Relaxed point defects in AcInO3 (Pnma)

Each is one defect in a periodic cell, named by the atoms that it adds and removes. Nearby atoms may have rearranged, and its site needn't be the most stable one. Unless it was free, the lattice is the bulk crystal's, which may come from another functional.

One O vacancy (Ac16In16O47), relaxed in r2SCAN:
79
Lattice="0 0 11.7511 -5.9975 8.3621 5.8756 0 -16.7243 -11.7511" pbc="T T T"
O -0.144 -14.618 -9.357
O -1.233 -12.946 -7.098
O -2.798 -10.457 -6.441
In -2.989 -8.362 -5.873
Ac -0.259 -10.44 -5.831
O -4.712 -8.792 -4.637
O -1.731 -12.164 -4.177
O -1.732 -8.826 -4.173
O -0.207 -6.26 -3.515
O -0.184 -14.638 -3.423
Ac -3.232 -10.536 -3.047
In -0.004 -8.358 -2.948
Ac -2.674 -6.174 -2.902
In -5.822 -8.316 -2.804
O -4.22 -4.555 -1.758
O -1.281 -7.888 -1.267
O -1.241 -12.971 -1.203
O -1.244 -4.623 -1.213
O -2.821 -10.476 -0.587
O -2.807 -2.081 -0.529
In -3.158 -8.341 -0.18
Ac -5.821 -6.181 0.04
In -3.003 -4.171 -0.001
In -2.983 0.005 0.031
Ac -0.315 -10.417 0.075
Ac -0.267 -2.056 0.124
O -3.272 -6.249 0.524
O -4.781 -8.803 1.246
O -4.779 -3.757 1.204
O -4.742 -0.429 1.221
O -1.801 -8.736 1.643
O -1.763 -12.106 1.721
O -1.765 -3.751 1.733
O -1.708 -0.383 1.787
O -0.207 -6.265 2.377
Ac -3.249 -10.407 2.839
In -0.026 -8.351 2.91
In -0.007 -4.191 2.941
Ac -3.247 -2.065 2.877
In -5.969 4.196 2.949
Ac -2.754 -6.29 2.959
In -5.987 -4.164 2.967
Ac -2.686 2.05 3.002
O -5.81 -2.082 3.507
O -4.219 -4.609 4.136
O -4.235 0.418 4.145
O -4.236 3.698 4.14
O -4.235 -7.932 4.16
O -1.248 -7.942 4.644
O -1.232 -4.599 4.682
O -1.225 0.454 4.715
O -2.78 -2.079 5.326
Ac -5.718 -6.267 5.815
Ac -5.731 2.078 5.799
In -3.011 4.181 5.843
In -3 -4.168 5.867
Ac -0.263 -2.09 5.935
In -2.998 0.003 5.887
O -3.172 -6.265 6.436
O -3.164 2.096 6.436
O -4.767 -3.736 7.056
O -4.772 -0.399 7.071
O -4.751 4.6 7.081
O -1.787 -3.785 7.647
O -1.779 -0.413 7.641
In -5.993 -4.17 8.795
Ac -3.284 -2.079 8.764
In -0.008 -0.023 8.847
Ac -2.734 2.066 8.894
O -5.837 -2.073 9.33
O -5.781 6.249 9.365
O -4.246 0.402 10.029
O -4.237 3.73 10.017
O -1.231 0.415 10.577
Ac -5.733 2.085 11.666
In -3.005 4.173 11.754
O -3.194 2.09 12.311
O -4.764 4.624 12.957
O -5.787 6.262 15.292
